Relaxed point defects in Ti3B4 (Immm)

Each is one defect in a periodic cell, named by the atoms that it adds and removes. Nearby atoms may have rearranged, and its site needn't be the most stable one. Unless it was free, the lattice is the bulk crystal's, which may come from another functional.

Ga in place of one Ti atom (B60GaTi44), relaxed in r2SCAN:
105
Lattice="0 9.7685 0 7.583 -4.8842 6.8604 7.583 4.8842 -6.8604" pbc="T T T"
B 7.571 6.55 -5.072
B 7.585 9.768 -5.053
B 7.571 12.987 -5.072
Ti 6.083 4.884 -4.318
Ga 9.1 4.884 -4.259
Ti 6.075 8.134 -4.321
Ti 9.1 8.143 -4.315
Ti 6.075 11.403 -4.321
Ti 9.1 11.393 -4.315
Ti 4.559 9.768 -2.551
Ti 4.553 3.256 -2.543
Ti 7.589 3.255 -2.531
Ti 10.61 3.255 -2.531
Ti 4.553 6.512 -2.543
Ti 7.589 6.514 -2.531
Ti 10.61 6.514 -2.531
Ti 7.583 9.768 -2.539
Ti 10.617 9.768 -2.539
B 3.034 1.626 -1.809
B 6.067 1.627 -1.809
B 9.1 1.629 -1.811
B 12.133 1.627 -1.809
B 3.036 4.884 -1.81
B 6.073 4.884 -1.821
B 12.127 4.884 -1.821
B 3.034 8.142 -1.809
B 6.067 8.141 -1.809
B 9.1 8.139 -1.811
B 12.133 8.141 -1.809
B 9.1 4.884 -1.692
B 1.517 1.623 -0.891
B 4.547 1.626 -0.883
B 7.583 1.63 -0.885
B 10.616 1.63 -0.885
B 13.652 1.626 -0.883
B 1.517 4.884 -0.887
B 4.551 4.884 -0.885
B 7.573 4.884 -0.872
B 10.626 4.884 -0.872
B 13.648 4.884 -0.885
B 1.517 8.146 -0.891
B 4.547 8.142 -0.883
B 7.583 8.139 -0.885
B 10.616 8.139 -0.885
B 13.652 8.142 -0.883
Ti 0.005 0 -0.001
Ti 3.028 0 -0.001
Ti 6.066 0 0.001
Ti 12.133 0 0.001
Ti 3.031 3.254 -0.003
Ti 6.071 3.257 -0.006
Ti 9.1 3.252 0.006
Ti 12.128 3.257 -0.006
Ti 3.031 6.515 -0.003
Ti 6.071 6.511 -0.006
Ti 9.1 6.517 0.006
Ti 12.128 6.511 -0.006
Ti 9.1 9.768 -0.002
B 4.549 1.624 0.881
B 7.58 1.626 0.883
B 10.62 1.626 0.883
B 13.65 1.624 0.881
B 1.517 1.656 0.864
B 1.517 4.884 0.881
B 4.55 4.884 0.884
B 7.577 4.884 0.893
B 10.623 4.884 0.893
B 13.649 4.884 0.884
B 1.517 8.112 0.864
B 4.549 8.144 0.881
B 7.58 8.142 0.883
B 10.62 8.142 0.883
B 13.65 8.144 0.881
B 6.061 1.621 1.81
B 9.1 1.628 1.804
B 12.139 1.621 1.81
B 3.045 1.666 1.788
B 3.031 4.884 1.808
B 6.064 4.884 1.812
B 9.1 4.884 1.811
B 12.135 4.884 1.812
B 3.045 8.103 1.788
B 6.061 8.147 1.81
B 9.1 8.141 1.804
B 12.139 8.147 1.81
Ti 4.534 0 2.542
Ti 7.589 0 2.541
Ti 10.61 0 2.541
Ti 4.541 3.25 2.539
Ti 7.583 3.254 2.542
Ti 10.616 3.254 2.542
Ti 4.541 6.518 2.539
Ti 7.583 6.514 2.542
Ti 10.616 6.514 2.542
Ti 6.064 -1.628 4.317
Ti 9.1 -1.625 4.312
Ti 6.064 1.628 4.317
Ti 9.1 1.625 4.312
Ti 6.057 4.884 4.309
Ti 9.1 4.884 4.315
B 7.583 -3.258 5.051
B 7.58 0 5.05
B 7.583 3.258 5.051
Ti 7.585 -1.63 6.857
Ti 7.585 1.63 6.857

Ga in place of one B atom (B59GaTi45), relaxed in r2SCAN:
105
Lattice="0 9.7685 0 7.583 -4.8842 6.8604 7.583 4.8842 -6.8604" pbc="T T T"
B 7.581 6.521 -5.063
B 7.587 9.768 -5.051
B 7.581 13.016 -5.063
Ti 9.1 4.884 -4.435
Ti 6.065 4.884 -4.322
Ti 6.06 8.147 -4.322
Ti 9.1 8.144 -4.322
Ti 6.06 11.39 -4.322
Ti 9.1 11.393 -4.322
Ti 7.481 3.181 -2.562
Ti 10.718 3.181 -2.562
Ti 7.481 6.588 -2.562
Ti 10.718 6.588 -2.562
Ti 4.543 3.253 -2.54
Ti 4.543 6.515 -2.54
Ti 4.537 9.768 -2.539
Ti 7.586 9.768 -2.539
Ti 10.613 9.768 -2.539
Ga 9.1 4.884 -1.966
B 3.029 1.629 -1.811
B 6.049 1.608 -1.793
B 9.1 1.634 -1.806
B 12.15 1.608 -1.793
B 3.022 4.884 -1.809
B 6.027 4.884 -1.802
B 12.173 4.884 -1.802
B 3.029 8.14 -1.811
B 9.1 8.135 -1.806
B 6.049 8.161 -1.793
B 12.15 8.161 -1.793
B 1.517 1.633 -0.892
B 4.54 1.624 -0.881
B 7.578 1.619 -0.876
B 10.621 1.619 -0.876
B 13.659 1.624 -0.881
B 1.517 4.884 -0.884
B 4.523 4.884 -0.882
B 13.677 4.884 -0.882
B 1.517 8.136 -0.892
B 4.54 8.145 -0.881
B 7.578 8.149 -0.876
B 10.621 8.149 -0.876
B 13.659 8.145 -0.881
B 7.447 4.884 -0.818
B 10.752 4.884 -0.818
Ti 6.059 0 0.007
Ti 9.1 0 0.006
Ti 12.14 0 0.007
Ti 6.045 3.248 0.011
Ti 9.1 3.229 0.035
Ti 12.154 3.248 0.011
Ti 0.002 3.259 -0.003
Ti 3.031 3.259 -0.003
Ti 0.002 6.51 -0.003
Ti 3.031 6.51 -0.003
Ti 6.045 6.521 0.011
Ti 9.1 6.539 0.035
Ti 12.154 6.521 0.011
Ti 3.032 9.768 -0.006
B 1.517 1.647 0.867
B 4.547 1.629 0.882
B 7.579 1.624 0.887
B 10.62 1.624 0.887
B 13.652 1.629 0.882
B 1.517 4.884 0.881
B 4.542 4.884 0.886
B 7.568 4.884 0.9
B 10.631 4.884 0.9
B 13.657 4.884 0.886
B 1.517 8.121 0.867
B 4.547 8.139 0.882
B 7.579 8.144 0.887
B 10.62 8.144 0.887
B 13.652 8.139 0.882
B 3.035 1.636 1.797
B 6.065 1.626 1.811
B 9.1 1.625 1.815
B 12.134 1.626 1.811
B 3.029 4.884 1.809
B 6.059 4.884 1.826
B 9.1 4.884 1.807
B 12.14 4.884 1.826
B 3.035 8.132 1.797
B 6.065 8.142 1.811
B 9.1 8.143 1.815
B 12.134 8.142 1.811
Ti 4.552 0 2.538
Ti 7.576 0 2.542
Ti 10.623 0 2.542
Ti 4.556 3.263 2.538
Ti 7.58 3.255 2.545
Ti 10.619 3.255 2.545
Ti 4.556 6.505 2.538
Ti 7.58 6.514 2.545
Ti 10.619 6.514 2.545
Ti 6.073 -1.631 4.32
Ti 9.1 -1.627 4.316
Ti 6.073 1.631 4.32
Ti 9.1 1.627 4.316
Ti 6.079 4.884 4.322
Ti 9.1 4.884 4.318
B 7.587 -3.256 5.05
B 7.587 3.256 5.05
B 7.594 0 5.051
Ti 7.584 4.884 6.854
